Relaxed crystal structures

Ba8Mo8O23 (I4/mmm), relaxed in r2SCAN:
{"group": "I4/mmm", "cell": {"a": 11.491, "c": 8.059}, "sites": [["Ba", "8i", 0.2538, 0, 0], ["Ba", "8j", 0.2549, 0.5, 0], ["Mo", "4e", 0, 0, 0.2376], ["Mo", "8f", 0.25, 0.25, 0.25], ["Mo", "4d", 0, 0.5, 0.25], ["O", "2b", 0, 0, 0.5], ["O", "16m", 0.1239, 0.1239, 0.2405], ["O", "8h", 0.2533, 0.2533, 0], ["O", "16k", 0.1252, 0.6252, 0.25], ["O", "4c", 0, 0.5, 0]]}

BaMoO3 (R-3m), relaxed in r2SCAN:
{"group": "R-3m", "cell": {"a": 5.84, "c": 34.903}, "sites": [["Ba", "3a", 0, 0, 0], ["Ba", "6c", 0, 0, 0.4004], ["Ba", "6c", 0, 0, 0.1282], ["Mo", "3b", 0, 0, 0.5], ["Mo", "6c", 0, 0, 0.6986], ["Mo", "6c", 0, 0, 0.7699], ["O", "9e", 0.5, 0, 0], ["O", "18h", 0.827, 0.173, 0.067], ["O", "18h", 0.4988, 0.5012, 0.1343]]}
